Relaxed surfaces of Bi2O3 (P21/c)

Miller indices refer to the conventional cell with roughly a = 5.9 Å, b = 8.1 Å, c = 7.5 Å, beta = 112.7°. A slab's termination, or an adsorbate's site, needn't be the most stable one. Unless it was free, the lattice is the bulk crystal's, which may come from another functional.

A (010) slab (16 Bi and 24 O atoms), relaxed in r2SCAN+rVV10:
40
Lattice="5.86 0 0 -2.8852 6.8714 0 0 0 29.8001" pbc="T T F"
Bi 3.913 4.469 7.341
O 2.068 5.454 7.27
O -0.947 6.034 8.332
Bi 1.977 1.575 8.441
O 0.012 3.399 8.596
O 3.108 3.517 9.079
Bi 1.012 5.426 9.092
O 3.868 0.905 9.172
O 1.031 1.376 10.29
Bi -0.933 2.532 10.267
O -0.481 4.82 11.302
Bi -2.383 5.889 11.391
Bi 2.382 1.867 12.514
O 2.48 4.268 12.489
O 4.441 0.032 12.64
O -1.529 6.783 13.129
O 0.462 2.531 13.226
Bi 0.566 4.923 13.228
Bi 5.319 0.913 14.363
O 3.382 1.999 14.454
O 1.939 5.435 15.346
Bi 3.877 4.349 15.437
Bi 2.008 1.488 16.572
O -0.981 5.967 16.574
O -0.086 3.347 16.671
O 2.999 3.468 17.16
O 3.923 0.833 17.311
Bi 0.94 5.303 17.286
Bi -0.94 2.454 18.409
O 0.962 1.384 18.498
O -0.411 4.811 19.51
Bi -2.376 5.968 19.533
O 2.425 4.34 20.628
O 4.55 0.082 20.721
Bi 2.454 1.99 20.708
O -1.431 6.835 21.204
Bi 0.535 5.011 21.359
O 0.495 2.599 21.468
Bi 5.356 1.033 22.459
O 3.51 2.019 22.53

A (11-1) slab (24 Bi and 36 O atoms), relaxed in r2SCAN+rVV10:
60
Lattice="7.4877 0 0 -2.3282 9.7019 0 0 0 26.715" pbc="T T F"
O 1.176 6.576 7.426
Bi 3.019 7.694 7.471
Bi -0.207 8.898 7.573
O -0.501 3.983 7.775
O 2.014 9.425 8.012
Bi 4.846 4.532 8.137
O 1.615 1.154 8.161
O 5.207 8.197 8.188
Bi 6.889 1.739 8.645
O 2.609 4.163 8.813
Bi 0.725 5.224 8.979
O 4.957 2.808 9.26
O 3.03 7.415 9.642
O 0.012 8.275 9.622
O 5.477 5.607 9.84
Bi 2.62 2.282 9.866
O 0.477 2.811 10.148
Bi 5.252 7.842 10.255
O 6.617 0.304 10.48
Bi 1.905 9.112 10.479
O 3.262 3.477 11.848
Bi 5.481 4.413 11.863
Bi 2.205 5.698 12.002
O 1.852 0.945 12.137
Bi -0.348 1.469 12.326
O 1.8 7.871 12.295
O 4.448 6.18 12.47
O 0.006 5.204 12.632
O 4.858 1.043 13.121
Bi -0.653 8.348 13.196
Bi 2.981 2.114 13.519
O 4.958 9.418 13.594
O 2.322 5.257 14.083
O 5.368 4.281 14.245
O 0.528 2.59 14.42
Bi 2.677 8.992 14.389
O 0.476 9.516 14.578
Bi 0.123 4.763 14.713
Bi 4.335 6.048 14.852
O -0.934 6.984 14.867
O 5.527 0.455 16.235
Bi 0.423 1.349 16.236
Bi 4.564 2.619 16.46
O 1.851 7.65 16.567
Bi -0.292 8.179 16.849
O 4.339 4.854 16.875
O 2.316 2.186 17.093
O -0.702 3.046 17.073
O 4.859 7.653 17.455
Bi 1.603 5.237 17.736
O -0.281 6.298 17.902
Bi 2.927 8.722 18.07
O 4.608 2.265 18.527
Bi 4.97 5.929 18.578
O 0.713 9.308 18.554
O 0.314 1.036 18.703
O 2.83 6.479 18.94
Bi 2.535 1.563 19.142
Bi 6.797 2.767 19.244
O 1.152 3.886 19.289

A (10-1) slab (16 Bi and 24 O atoms), relaxed in r2SCAN+rVV10:
40
Lattice="7.4877 0 0 0 8.075 0 0 0 25.3657" pbc="T T F"
O 4.359 0.313 7.338
Bi 2.185 7.641 7.425
Bi 5.39 6.745 8.031
O 0.004 7.466 8.21
O 3.079 5.976 8.343
O 2.26 0.587 9.222
Bi 4.302 1.732 9.434
O 6.536 2.234 9.411
Bi 7.139 4.233 9.95
O 5.285 7.804 9.86
Bi 0.121 0.363 10.128
O 1.894 3.705 10.072
Bi 2.864 5.498 10.538
O 4.966 4.487 10.791
O 0.656 6.313 11.005
O 4.116 1.642 11.63
O 7.338 3.66 11.989
Bi 1.727 2.454 12.183
Bi 4.513 7.724 12.582
O 6.71 0.162 12.683
O 2.854 4.199 12.683
Bi 5.052 3.687 12.784
Bi 0.35 6.492 13.183
O 2.226 7.697 13.377
O 5.448 5.68 13.735
O 1.42 2.275 14.361
O 4.598 0.45 14.575
Bi 6.7 1.46 14.828
Bi 1.955 4.401 15.238
O 0.183 7.742 15.294
Bi 2.426 0.196 15.416
O 4.279 3.767 15.505
Bi 5.262 5.769 15.932
O 3.029 6.272 15.954
O 7.304 4.625 16.144
O 6.485 1.938 17.023
O 2.072 3.429 17.155
Bi 4.174 2.707 17.335
Bi 7.379 3.603 17.941
O 5.205 4.351 18.028

A (21-3) slab (40 Bi and 60 O atoms), relaxed in r2SCAN+rVV10:
100
Lattice="11.0123 0 0 -0.7529 13.7808 0 0 0 25.7791" pbc="T T F"
Bi 6.961 3.693 6.793
O 8.156 2.147 7.483
O 9.337 10.023 7.509
O 6.693 11.894 7.514
O 7.632 5.391 7.815
O 5.201 3.64 7.902
Bi 5.68 6.566 8.125
Bi 8.636 11.854 8.166
Bi 6.467 0.061 8.344
O 6.732 8.34 8.442
Bi 8.812 8.66 9.033
Bi 5.523 10.359 9.065
Bi 9.378 2.173 9.272
O 4.025 7.606 9.385
O 8.197 0.255 9.559
O 2.528 3.275 9.608
O 10.383 4.249 9.649
Bi 1.979 8.576 9.554
O 2.59 10.544 9.66
O 7.791 10.544 9.683
O 5.217 1.26 9.784
O 5.205 12.393 9.81
Bi 4.652 3.346 9.946
O 7.785 3.362 9.918
Bi 8.512 5.341 10.101
O 6.026 5.892 10.081
Bi 0.616 11.727 10.147
Bi 1.331 5.027 10.327
O -0.151 9.191 10.293
O 1.692 13.527 10.362
Bi 1.502 1.692 11.116
O 5.424 9.641 11.135
Bi 3.763 13.713 11.344
Bi 4.71 7.22 11.362
O 9.885 12.637 11.426
O 3.402 5.514 11.621
O 8.435 8.321 11.59
O 2.637 8.498 11.59
Bi 7.675 13.387 11.732
O 9.116 1.624 11.832
O -0.092 6.375 11.78
O 3.491 1.837 11.89
O 1.134 3.839 12.046
O 1.15 11.086 12.093
Bi 3.37 10.516 12.189
O 8.355 4.742 12.265
Bi 10.454 8.516 12.283
Bi 7.124 2.857 12.36
Bi 7.269 10.133 12.39
O 6.443 0.489 12.597
O 1.061 0.895 13.182
Bi 10.494 5.033 13.389
Bi -0.373 12.309 13.419
Bi 7.309 6.65 13.496
O 9.409 10.423 13.514
Bi 3.381 4.649 13.59
O 5.601 4.079 13.686
O 5.618 11.327 13.733
O 3.261 13.328 13.889
O 8.648 13.542 13.947
Bi 10.089 1.779 14.047
O 6.844 8.791 13.999
O 4.114 6.668 14.189
O 9.329 6.844 14.19
O 3.349 9.652 14.158
Bi 2.988 1.453 14.436
O 7.879 2.529 14.353
Bi 2.041 7.945 14.417
O 1.328 5.524 14.644
Bi 5.249 13.474 14.663
O 5.06 1.639 15.417
O 6.902 5.974 15.486
Bi 5.421 10.138 15.453
Bi 6.135 3.439 15.632
O 0.725 9.274 15.698
Bi 9.252 9.825 15.678
Bi 2.099 11.819 15.833
O 9.979 11.804 15.861
O 2.287 0.125 15.996
O 1.547 2.772 15.97
O 4.162 4.621 16.119
O 9.973 4.621 16.096
O 7.38 10.917 16.13
O 10.319 1.13 16.22
Bi 4.773 6.59 16.225
O 4.223 11.891 16.171
O 2.726 7.56 16.394
Bi 8.386 12.993 16.508
Bi 1.228 4.807 16.715
Bi 8.952 6.505 16.746
O 0.019 6.826 17.337
Bi 1.037 1.323 17.435
Bi 9.128 3.312 17.614
Bi 1.071 8.6 17.655
O 1.55 11.526 17.877
O 10.132 9.775 17.964
O 0.058 3.271 18.265
O 8.426 5.142 18.27
O 9.608 13.018 18.296
Bi -0.21 11.473 18.986
